Relaxed surfaces of Ag7As9Bi8 (Pm)

Miller indices refer to the conventional cell with roughly a = 4.3 Å, b = 4.2 Å, c = 65.0 Å, beta = 90.8°. A slab's termination, or an adsorbate's site, needn't be the most stable one. Unless it was free, the lattice is the bulk crystal's, which may come from another functional.

A (001) slab (14 Ag, 18 As and 16 Bi atoms), relaxed in r2SCAN+rVV10 with the first 38 atoms held:
48
Lattice="4.1736 0 0 0 4.3354 0 0 0 76.2401" pbc="T T F"
Bi 2.087 2.694 13.257
As 0 0.826 13.49
Bi 0 0.744 16.296
As 2.087 3.206 16.528
Bi 2.087 3.123 19.336
As 0 1.249 19.573
Bi 0 1.168 22.378
As 2.087 3.629 22.616
Bi 2.087 3.547 25.42
As 0 1.672 25.659
Bi 0 1.591 28.462
As 2.087 4.051 28.701
Bi 2.087 3.971 31.506
As 0 2.095 31.745
Bi 0 2.016 34.548
As 2.087 0.14 34.787
Bi 2.087 0.062 37.59
As 0 2.522 37.832
Bi 0 2.445 40.637
As 2.087 0.568 40.871
Bi 2.087 0.489 43.672
As 0 2.95 43.911
Bi 0 2.885 46.728
As 2.087 1.008 46.967
Bi 2.087 0.917 49.763
As 0 3.36 49.922
Bi 0 3.199 52.749
As 2.087 1.303 53.295
Ag 0 0.903 55.324
Ag 2.087 3.093 55.37
Ag 2.087 0.904 57.246
Ag 0 3.095 57.266
Ag 0 0.927 59.147
Ag 2.087 3.074 59.149
Ag 2.087 0.907 61.035
Ag 0 3.093 61.047
Ag 0 0.922 62.932
Ag 2.087 3.078 62.939
Bi 2.087 2.437 7.407
As 0 0.618 7.48
Bi 0 0.401 10.255
As 2.087 2.857 10.31
Ag 2.087 0.909 64.833
Ag 0 3.083 64.835
Ag 0 0.864 66.784
Ag 2.087 3.118 66.764
As 2.087 1.257 68.793
As 0 2.789 68.762

A (001) slab (14 Ag, 18 As and 16 Bi atoms), relaxed in r2SCAN+rVV10 with the first 40 atoms held:
48
Lattice="4.1736 0 0 0 4.3354 0 0 0 76.259" pbc="T T F"
Ag 2.087 0.904 11.727
Ag 0 3.095 11.746
Ag 0 0.927 13.628
Ag 2.087 3.074 13.63
Ag 2.087 0.907 15.515
Ag 0 3.093 15.528
Ag 0 0.922 17.412
Ag 2.087 3.078 17.419
Ag 2.087 0.913 19.3
Ag 0 3.084 19.32
Ag 2.087 3.109 21.195
Ag 0 0.896 21.261
As 0 3.011 23.222
As 2.087 1.444 23.491
Bi 2.087 1.59 26.337
As 0 4.06 26.499
Bi 0 3.986 29.301
As 2.087 2.112 29.546
Bi 2.087 2.029 32.364
As 0 0.161 32.598
Bi 0 0.079 35.403
As 2.087 2.541 35.636
Bi 2.087 2.458 38.443
As 0 0.584 38.681
Bi 0 0.503 41.486
As 2.087 2.964 41.723
Bi 2.087 2.882 44.528
As 0 1.007 44.766
Bi 0 0.926 47.57
As 2.087 3.386 47.809
Bi 2.087 3.306 50.613
As 0 1.43 50.852
Bi 0 1.35 53.655
As 2.087 3.81 53.894
Bi 2.087 3.732 56.698
As 0 1.856 56.939
Bi 0 1.78 59.744
As 2.087 4.238 59.978
Bi 2.087 4.159 62.779
As 0 2.284 63.019
Bi 0 3.165 7.462
As 2.087 1.297 7.776
Ag 0 0.897 9.789
Ag 2.087 3.094 9.83
As 2.087 0.315 65.997
Bi 0 2.202 65.987
Bi 2.087 0.024 68.772
As 0 2.534 68.92

A (001) slab (14 Ag, 18 As and 16 Bi atoms), relaxed in RPBE with the first 40 atoms held:
48
Lattice="4.2322 0 0 0 4.4884 0 0 0 78.7986" pbc="T T F"
Bi 0 0.19 13.525
As 2.116 2.783 13.828
Bi 2.116 2.756 16.67
As 0 0.859 16.974
Bi 0 0.831 19.814
As 2.116 3.422 20.121
Bi 2.116 3.394 22.96
As 0 1.496 23.266
Bi 0 1.467 26.106
As 2.116 4.058 26.412
Bi 2.116 4.028 29.252
As 0 2.131 29.556
Bi 0 2.1 32.397
As 2.116 0.203 32.701
Bi 2.116 0.173 35.542
As 0 2.764 35.845
Bi 0 2.733 38.687
As 2.116 0.835 38.984
Bi 2.116 0.803 41.825
As 0 3.397 42.129
Bi 0 3.374 44.982
As 2.116 1.474 45.268
Bi 2.116 1.411 48.098
As 0 3.986 48.335
Bi 0 3.92 51.214
As 2.116 1.989 51.85
Ag 0 1.644 53.885
Ag 2.116 3.899 53.917
Ag 2.116 1.639 55.902
Ag 0 3.917 55.921
Ag 0 1.675 57.904
Ag 2.116 3.889 57.91
Ag 2.116 1.65 59.898
Ag 0 3.919 59.91
Ag 0 1.676 61.899
Ag 2.116 3.9 61.904
Ag 2.116 1.659 63.881
Ag 0 3.934 63.923
Ag 0 1.702 65.822
Ag 2.116 3.905 66.004
As 2.116 2.503 7.622
Bi 0 4.352 7.589
Bi 2.116 2.271 10.44
As 0 0.361 10.53
As 0 1.518 68.654
As 2.116 4.438 68.654
As 0 1.939 71.134
Bi 2.116 3.795 71.428

A (001) slab (14 Ag, 18 As and 16 Bi atoms), relaxed in RPBE with the first 22 atoms held:
48
Lattice="4.2322 0 0 0 4.4884 0 0 0 78.7986" pbc="T T F"
Bi 0 4.352 6.339
As 2.116 2.503 6.372
Bi 2.116 2.271 9.19
As 0 0.361 9.28
Bi 0 0.19 12.275
As 2.116 2.783 12.578
Bi 2.116 2.756 15.42
As 0 0.859 15.724
Bi 0 0.831 18.564
As 2.116 3.422 18.871
Bi 2.116 3.394 21.71
As 0 1.496 22.016
Bi 0 1.467 24.856
As 2.116 4.058 25.162
Bi 2.116 4.028 28.002
As 0 2.131 28.306
Bi 0 2.1 31.147
As 2.116 0.203 31.451
Bi 2.116 0.173 34.292
As 0 2.764 34.595
Bi 0 2.733 37.437
As 2.116 0.835 37.734
Bi 2.116 0.809 40.574
As 0 3.403 40.87
Bi 0 3.381 43.723
As 2.116 1.481 44.001
Bi 2.116 1.421 46.832
As 0 3.996 47.058
Bi 0 3.937 49.934
As 2.116 2.025 50.576
Ag 0 1.64 52.619
Ag 2.116 3.9 52.66
Ag 2.116 1.638 54.644
Ag 0 3.919 54.664
Ag 0 1.675 56.655
Ag 2.116 3.89 56.659
Ag 2.116 1.653 58.656
Ag 0 3.914 58.661
Ag 0 1.668 60.66
Ag 2.116 3.904 60.665
Ag 2.116 1.663 62.676
Ag 0 3.911 62.673
Ag 0 1.665 64.663
Ag 2.116 3.909 64.654
As 0 1.209 67.413
As 2.116 4.129 67.377
As 0 1.645 69.892
Bi 2.116 3.504 70.154

A (001) slab (14 Ag, 18 As and 16 Bi atoms), relaxed in RPBE with the first 26 atoms held:
48
Lattice="4.2322 0 0 0 4.4884 0 0 0 78.7986" pbc="T T F"
Bi 2.116 3.795 6.121
As 0 1.939 6.414
As 0 1.518 8.895
As 2.116 4.438 8.895
Ag 2.116 3.905 11.544
Ag 0 1.702 11.726
Ag 0 3.934 13.626
Ag 2.116 1.659 13.668
Ag 0 1.676 15.649
Ag 2.116 3.9 15.644
Ag 0 3.919 17.638
Ag 2.116 1.65 17.65
Ag 0 1.675 19.645
Ag 2.116 3.889 19.638
Ag 2.116 1.639 21.647
Ag 0 3.917 21.628
Ag 2.116 3.899 23.631
Ag 0 1.644 23.663
As 2.116 1.989 25.699
Bi 0 3.92 26.335
As 0 3.986 29.214
Bi 2.116 1.411 29.45
As 2.116 1.474 32.281
Bi 0 3.374 32.566
As 0 3.397 35.419
Bi 2.116 0.803 35.724
As 2.116 0.872 38.577
Bi 0 2.766 38.816
As 0 2.854 41.678
Bi 2.116 0.256 41.922
As 2.116 0.357 44.792
Bi 0 2.245 45.025
As 0 2.365 47.901
Bi 2.116 4.251 48.11
As 2.116 4.389 50.993
Bi 0 1.785 51.199
As 0 1.947 54.1
Bi 2.116 3.828 54.263
As 2.116 4.02 57.165
Bi 0 1.408 57.327
As 0 1.63 60.279
Bi 2.116 3.514 60.39
As 2.116 3.773 63.298
Bi 0 1.141 63.373
As 0 1.457 66.467
Bi 2.116 3.362 66.585
Bi 0 1.012 69.337
As 2.116 3.652 69.422

A (001) slab with CO2H added as an adsorbate (28 Ag, 36 As, 32 Bi, 1 C, 1 H and 2 O atoms), relaxed in RPBE with the first 44 atoms held:
100
Lattice="4.2322 4.4884 0 -4.2322 4.4884 0 0 0 78.7986" pbc="T T F"
Bi 0 4.352 6.339
Bi 0 8.841 6.339
As -2.116 2.503 6.372
As 2.116 2.503 6.372
Bi -2.116 2.271 9.19
Bi 2.116 2.271 9.19
As 0 0.361 9.28
As 0 4.85 9.28
Bi 0 0.19 12.275
Bi 0 4.679 12.275
As -2.116 2.783 12.578
As 2.116 2.783 12.578
Bi -2.116 2.756 15.42
Bi 2.116 2.756 15.42
As 0 0.859 15.724
As 0 5.348 15.724
Bi 0 0.831 18.564
Bi 0 5.319 18.564
As -2.116 3.422 18.871
As 2.116 3.422 18.871
Bi -2.116 3.394 21.71
Bi 2.116 3.394 21.71
As 0 1.496 22.016
As 0 5.984 22.016
Bi 0 1.467 24.856
Bi 0 5.955 24.856
As -2.116 4.058 25.162
As 2.116 4.058 25.162
Bi -2.116 4.028 28.002
Bi 2.116 4.028 28.002
As 0 2.131 28.306
As 0 6.619 28.306
Bi 0 2.1 31.147
Bi 0 6.589 31.147
As -2.116 4.691 31.451
As 2.116 4.691 31.451
Bi -2.116 4.661 34.292
Bi 2.116 4.661 34.292
As 0 2.764 34.595
As 0 7.253 34.595
Bi 0 2.733 37.437
Bi 0 7.221 37.437
As -2.116 5.323 37.734
As 2.116 5.323 37.734
Bi -2.116 5.268 40.578
Bi 2.116 5.268 40.578
As 0 3.37 40.853
As 0 7.859 40.857
Bi -0.001 3.317 43.714
Bi -0.001 7.804 43.717
As -2.118 5.901 43.983
As 2.116 5.901 43.983
Bi -2.119 5.809 46.822
Bi 2.116 5.809 46.822
As -0.001 3.896 47.019
As -0.001 8.384 47.028
Bi -0.002 3.78 49.9
Bi -0.002 8.263 49.912
As -2.129 6.356 50.517
As 2.126 6.356 50.517
Ag -0.003 1.464 52.575
Ag -2.12 3.725 52.611
Ag 2.114 3.725 52.612
Ag -0.003 5.956 52.572
Ag -0.003 3.743 54.614
Ag -2.118 5.949 54.597
Ag 2.112 5.949 54.597
Ag -0.003 8.228 54.612
Ag -0.003 1.498 56.602
Ag -2.117 3.708 56.606
Ag 2.111 3.708 56.606
Ag -0.003 5.983 56.598
Ag -0.004 3.74 58.604
Ag -2.113 5.957 58.595
Ag 2.106 5.957 58.594
Ag -0.003 8.221 58.602
Ag -0.004 1.487 60.578
Ag -2.121 3.719 60.601
Ag 2.115 3.719 60.599
Ag -0.003 5.979 60.608
Ag -0.002 3.727 62.61
Ag -2.123 5.973 62.592
Ag 2.114 5.972 62.594
Ag -0.005 8.221 62.613
Ag -0.005 1.507 64.544
Ag -2.152 3.732 64.644
Ag 2.145 3.728 64.649
Ag -0.004 5.945 64.566
As -0.035 5.962 67.146
As -0.035 1.511 67.3
As -2.149 4.418 67.345
As 2.083 4.419 67.348
As -0.029 2.025 69.758
Bi -2.036 3.98 70.141
Bi 1.982 3.977 70.143
As -0.031 6.686 70.385
C -0.141 6.768 72.434
O 1.082 6.542 73.019
O -1.158 6.933 73.082
H 0.93 6.546 73.99

A (001) slab with CO2H added as an adsorbate (28 Ag, 36 As, 32 Bi, 1 C, 1 H and 2 O atoms), relaxed in RPBE with the first 52 atoms held:
100
Lattice="4.2322 4.4884 0 -4.2322 4.4884 0 0 0 78.7986" pbc="T T F"
Bi -2.116 3.795 6.121
Bi 2.116 3.795 6.121
As 0 1.939 6.414
As 0 6.427 6.414
As 0 1.518 8.895
As -2.116 4.438 8.895
As 2.116 4.438 8.895
As 0 6.007 8.895
Ag -2.116 3.905 11.544
Ag 2.116 3.905 11.544
Ag 0 1.702 11.726
Ag 0 6.191 11.726
Ag 0 3.934 13.626
Ag 0 8.422 13.626
Ag -2.116 6.148 13.668
Ag 2.116 6.148 13.668
Ag 0 1.676 15.649
Ag -2.116 3.9 15.644
Ag 2.116 3.9 15.644
Ag 0 6.165 15.649
Ag 0 3.919 17.638
Ag 0 8.407 17.638
Ag -2.116 6.139 17.65
Ag 2.116 6.139 17.65
Ag 0 1.675 19.645
Ag -2.116 3.889 19.638
Ag 2.116 3.889 19.638
Ag 0 6.163 19.645
Ag 0 3.917 21.628
Ag -2.116 6.127 21.647
Ag 2.116 6.127 21.647
Ag 0 8.406 21.628
Ag -2.116 3.899 23.631
Ag 2.116 3.899 23.631
Ag 0 1.644 23.663
Ag 0 6.132 23.663
As -2.116 6.478 25.699
As 2.116 6.478 25.699
Bi 0 3.92 26.335
Bi 0 8.408 26.335
As 0 3.986 29.214
As 0 8.474 29.214
Bi -2.116 5.899 29.45
Bi 2.116 5.899 29.45
As -2.116 5.962 32.281
As 2.116 5.962 32.281
Bi 0 3.374 32.566
Bi 0 7.862 32.566
As 0 3.397 35.419
As 0 7.885 35.419
Bi -2.116 5.292 35.724
Bi 2.116 5.292 35.724
As -2.118 5.392 38.592
As 2.114 5.392 38.593
Bi -0.003 2.791 38.786
Bi -0.003 7.28 38.786
As -0.003 2.928 41.675
As -0.006 7.417 41.674
Bi -2.121 4.81 41.863
Bi 2.111 4.812 41.87
As -2.123 4.975 44.766
As 2.109 4.975 44.775
Bi -0.008 2.365 44.933
Bi -0.008 6.854 44.935
As -0.008 2.566 47.86
As -0.012 7.055 47.86
Bi -2.126 4.441 47.978
Bi 2.105 4.447 47.994
As -2.13 4.677 50.919
As 2.103 4.678 50.936
Bi -0.015 2.064 51.02
Bi -0.012 6.553 51.027
As -0.015 2.338 54.009
Bi -2.132 4.205 54.031
As -0.018 6.827 54.01
Bi 2.099 4.22 54.088
Bi -0.022 1.91 57.065
As -2.136 4.519 57.058
As 2.097 4.533 57.065
Bi -0.016 6.399 57.076
Bi -2.139 4.14 60.045
As -0.019 2.267 60.153
Bi 2.093 4.165 60.207
As -0.026 6.756 60.155
Bi -0.042 1.914 63.093
Bi -0.008 6.403 63.104
As -2.141 4.511 63.226
As 2.091 4.545 63.158
Bi -2.145 4.308 66.101
As -0.013 2.427 66.42
As -0.058 6.917 66.415
Bi 2.079 4.36 66.46
Bi -0.132 2.182 69.247
Bi 0.064 6.664 69.242
As 2.077 4.73 69.292
As -2.174 4.847 69.524
C -2.284 4.902 71.566
O -1.153 4.381 72.138
O -3.231 5.307 72.215
H -1.292 4.406 73.11

A (001) slab (28 Ag, 36 As and 32 Bi atoms), relaxed in RPBE with the first 44 atoms held:
96
Lattice="4.2322 4.4884 0 -4.2322 4.4884 0 0 0 78.7986" pbc="T T F"
Bi 0 4.352 6.339
Bi 0 8.841 6.339
As -2.116 2.503 6.372
As 2.116 2.503 6.372
Bi -2.116 2.271 9.19
Bi 2.116 2.271 9.19
As 0 0.361 9.28
As 0 4.85 9.28
Bi 0 0.19 12.275
Bi 0 4.679 12.275
As -2.116 2.783 12.578
As 2.116 2.783 12.578
Bi -2.116 2.756 15.42
Bi 2.116 2.756 15.42
As 0 0.859 15.724
As 0 5.348 15.724
Bi 0 0.831 18.564
Bi 0 5.319 18.564
As -2.116 3.422 18.871
As 2.116 3.422 18.871
Bi -2.116 3.394 21.71
Bi 2.116 3.394 21.71
As 0 1.496 22.016
As 0 5.984 22.016
Bi 0 1.467 24.856
Bi 0 5.955 24.856
As -2.116 4.058 25.162
As 2.116 4.058 25.162
Bi -2.116 4.028 28.002
Bi 2.116 4.028 28.002
As 0 2.131 28.306
As 0 6.619 28.306
Bi 0 2.1 31.147
Bi 0 6.589 31.147
As -2.116 4.691 31.451
As 2.116 4.691 31.451
Bi -2.116 4.661 34.292
Bi 2.116 4.661 34.292
As 0 2.764 34.595
As 0 7.253 34.595
Bi 0 2.733 37.437
Bi 0 7.221 37.437
As -2.116 5.323 37.734
As 2.116 5.323 37.734
Bi -2.115 5.272 40.579
Bi 2.117 5.272 40.579
As 0.001 3.376 40.86
As 0.001 7.864 40.86
Bi 0.002 3.33 43.722
Bi 0.002 7.818 43.722
As -2.114 5.915 43.993
As 2.118 5.915 43.993
Bi -2.113 5.823 46.832
Bi 2.119 5.823 46.832
As 0.003 3.911 47.035
As 0.003 8.4 47.035
Bi 0.005 3.805 49.92
Bi 0.005 8.293 49.92
As -2.111 6.388 50.549
As 2.121 6.388 50.549
Ag 0.008 1.495 52.601
Ag -2.108 3.754 52.641
Ag 2.124 3.754 52.641
Ag 0.008 5.984 52.601
Ag 0.008 3.769 54.644
Ag -2.107 5.975 54.627
Ag 2.125 5.975 54.627
Ag 0.008 8.258 54.644
Ag 0.009 1.523 56.632
Ag -2.107 3.734 56.636
Ag 2.125 3.734 56.636
Ag 0.009 6.011 56.632
Ag 0.009 3.761 58.634
Ag -2.107 5.982 58.628
Ag 2.125 5.982 58.628
Ag 0.009 8.249 58.634
Ag 0.009 1.51 60.63
Ag -2.107 3.743 60.634
Ag 2.125 3.743 60.634
Ag 0.009 5.998 60.629
Ag 0.009 3.749 62.641
Ag -2.107 5.994 62.641
Ag 2.125 5.994 62.641
Ag 0.009 8.237 62.641
Ag 0.009 1.504 64.627
Ag -2.107 3.754 64.62
Ag 2.125 3.754 64.62
Ag 0.009 5.992 64.628
As -2.107 3.971 67.343
As 2.124 3.971 67.343
As 0.008 1.056 67.38
As 0.008 5.544 67.38
As 0.008 1.487 69.857
As 0.008 5.975 69.857
Bi -2.108 3.35 70.121
Bi 2.125 3.35 70.121

A (001) slab with CO2H added as an adsorbate (28 Ag, 36 As, 32 Bi, 1 C, 1 H and 2 O atoms), relaxed in RPBE with the first 52 atoms held:
100
Lattice="4.2322 4.4884 0 -4.2322 4.4884 0 0 0 78.7986" pbc="T T F"
Bi -2.116 3.795 6.121
Bi 2.116 3.795 6.121
As 0 1.939 6.414
As 0 6.427 6.414
As 0 1.518 8.895
As -2.116 4.438 8.895
As 2.116 4.438 8.895
As 0 6.007 8.895
Ag -2.116 3.905 11.544
Ag 2.116 3.905 11.544
Ag 0 1.702 11.726
Ag 0 6.191 11.726
Ag 0 3.934 13.626
Ag 0 8.422 13.626
Ag -2.116 6.148 13.668
Ag 2.116 6.148 13.668
Ag 0 1.676 15.649
Ag -2.116 3.9 15.644
Ag 2.116 3.9 15.644
Ag 0 6.165 15.649
Ag 0 3.919 17.638
Ag 0 8.407 17.638
Ag -2.116 6.139 17.65
Ag 2.116 6.139 17.65
Ag 0 1.675 19.645
Ag -2.116 3.889 19.638
Ag 2.116 3.889 19.638
Ag 0 6.163 19.645
Ag 0 3.917 21.628
Ag -2.116 6.127 21.647
Ag 2.116 6.127 21.647
Ag 0 8.406 21.628
Ag -2.116 3.899 23.631
Ag 2.116 3.899 23.631
Ag 0 1.644 23.663
Ag 0 6.132 23.663
As -2.116 6.478 25.699
As 2.116 6.478 25.699
Bi 0 3.92 26.335
Bi 0 8.408 26.335
As 0 3.986 29.214
As 0 8.474 29.214
Bi -2.116 5.899 29.45
Bi 2.116 5.899 29.45
As -2.116 5.962 32.281
As 2.116 5.962 32.281
Bi 0 3.374 32.566
Bi 0 7.862 32.566
As 0 3.397 35.419
As 0 7.885 35.419
Bi -2.116 5.292 35.724
Bi 2.116 5.292 35.724
As -2.13 5.356 38.572
As 2.103 5.356 38.572
Bi -0.017 2.765 38.832
Bi -0.017 7.254 38.832
As -0.028 2.842 41.686
As -0.028 7.33 41.685
Bi -2.147 4.737 41.95
Bi 2.085 4.737 41.95
As -2.159 4.816 44.806
As 2.074 4.816 44.806
Bi -0.047 2.221 45.068
Bi -0.047 6.711 45.066
As -0.058 2.31 47.925
As -0.058 6.798 47.924
Bi -2.177 4.203 48.181
Bi 2.053 4.203 48.181
As -2.19 4.295 51.041
As 2.043 4.295 51.041
Bi -0.077 1.699 51.288
Bi -0.077 6.188 51.285
As -0.088 1.801 54.149
As -0.088 6.289 54.152
Bi -2.207 3.691 54.395
Bi 2.022 3.692 54.396
As -2.22 3.802 57.263
As 2.015 3.802 57.263
Bi -0.106 1.214 57.502
Bi -0.106 5.679 57.481
As -0.115 1.326 60.357
As -0.114 5.811 60.381
Bi -2.237 3.22 60.581
Bi 2.002 3.219 60.586
As -2.244 3.356 63.444
As 1.995 3.35 63.448
Bi -0.125 5.189 63.589
Bi -0.131 0.779 63.73
As -0.142 0.905 66.579
As -0.118 5.39 66.619
Bi -2.263 2.839 66.782
Bi 2 2.803 66.803
Bi -0.12 4.829 69.514
As 1.94 2.929 69.606
As -2.225 2.986 69.574
Bi -0.169 0.306 69.988
O -3.933 4.43 72.233
O 2.39 5.143 72.298
C 3.431 4.751 72.851
H 3.483 4.644 73.955

A (001) slab with CO2H added as an adsorbate (28 Ag, 36 As, 32 Bi, 1 C, 1 H and 2 O atoms), relaxed in RPBE with the first 44 atoms held:
100
Lattice="4.2322 4.4884 0 -4.2322 4.4884 0 0 0 78.7986" pbc="T T F"
Bi 0 4.352 6.339
Bi 0 8.841 6.339
As -2.116 2.503 6.372
As 2.116 2.503 6.372
Bi -2.116 2.271 9.19
Bi 2.116 2.271 9.19
As 0 0.361 9.28
As 0 4.85 9.28
Bi 0 0.19 12.275
Bi 0 4.679 12.275
As -2.116 2.783 12.578
As 2.116 2.783 12.578
Bi -2.116 2.756 15.42
Bi 2.116 2.756 15.42
As 0 0.859 15.724
As 0 5.348 15.724
Bi 0 0.831 18.564
Bi 0 5.319 18.564
As -2.116 3.422 18.871
As 2.116 3.422 18.871
Bi -2.116 3.394 21.71
Bi 2.116 3.394 21.71
As 0 1.496 22.016
As 0 5.984 22.016
Bi 0 1.467 24.856
Bi 0 5.955 24.856
As -2.116 4.058 25.162
As 2.116 4.058 25.162
Bi -2.116 4.028 28.002
Bi 2.116 4.028 28.002
As 0 2.131 28.306
As 0 6.619 28.306
Bi 0 2.1 31.147
Bi 0 6.589 31.147
As -2.116 4.691 31.451
As 2.116 4.691 31.451
Bi -2.116 4.661 34.292
Bi 2.116 4.661 34.292
As 0 2.764 34.595
As 0 7.253 34.595
Bi 0 2.733 37.437
Bi 0 7.221 37.437
As -2.116 5.323 37.734
As 2.116 5.323 37.734
Bi -2.118 5.282 40.577
Bi 2.114 5.282 40.579
As -0.002 3.387 40.859
As -0.002 7.875 40.86
Bi -0.004 3.35 43.721
Bi -0.003 7.839 43.721
As -2.12 5.936 43.989
As 2.112 5.938 43.99
Bi -2.121 5.858 46.825
Bi 2.111 5.858 46.829
As -0.005 3.947 47.03
As -0.006 8.435 47.03
Bi -0.009 3.84 49.916
Bi -0.004 8.329 49.917
As -2.123 6.437 50.539
As 2.109 6.425 50.524
Ag -0.009 1.529 52.589
Ag -2.123 3.786 52.629
Ag 2.109 3.79 52.634
Ag -0.006 6.017 52.589
Ag -0.008 3.804 54.63
Ag -2.124 6.008 54.617
Ag 2.109 6.013 54.618
Ag -0.007 8.293 54.629
Ag -0.007 1.559 56.624
Ag -2.124 3.771 56.622
Ag 2.108 3.768 56.626
Ag -0.008 6.047 56.623
Ag -0.013 3.798 58.624
Ag -2.123 6.013 58.62
Ag 2.108 6.018 58.621
Ag -0.002 8.286 58.623
Ag -0.006 1.547 60.617
Ag -2.125 3.773 60.632
Ag 2.108 3.772 60.613
Ag -0.01 6.036 60.619
Ag -0.007 3.787 62.624
Ag -2.126 6.016 62.641
Ag 2.109 6.011 62.627
Ag -0.01 8.277 62.626
Ag -2.125 3.782 64.594
Ag 2.107 3.75 64.587
Ag -0.039 1.549 64.66
Ag 0.021 6.04 64.654
As -2.12 3.702 67.201
As -0.015 0.76 67.345
As 2.095 3.691 67.308
As -0.013 5.27 67.332
As 0.008 1.141 69.799
As -0.023 5.666 69.78
Bi 2.084 3.022 70.082
Bi -2.092 2.997 70.249
O -0.506 3.053 72.532
O 1.556 6.921 72.545
C -1.55 2.677 73.119
H -1.533 2.535 74.221
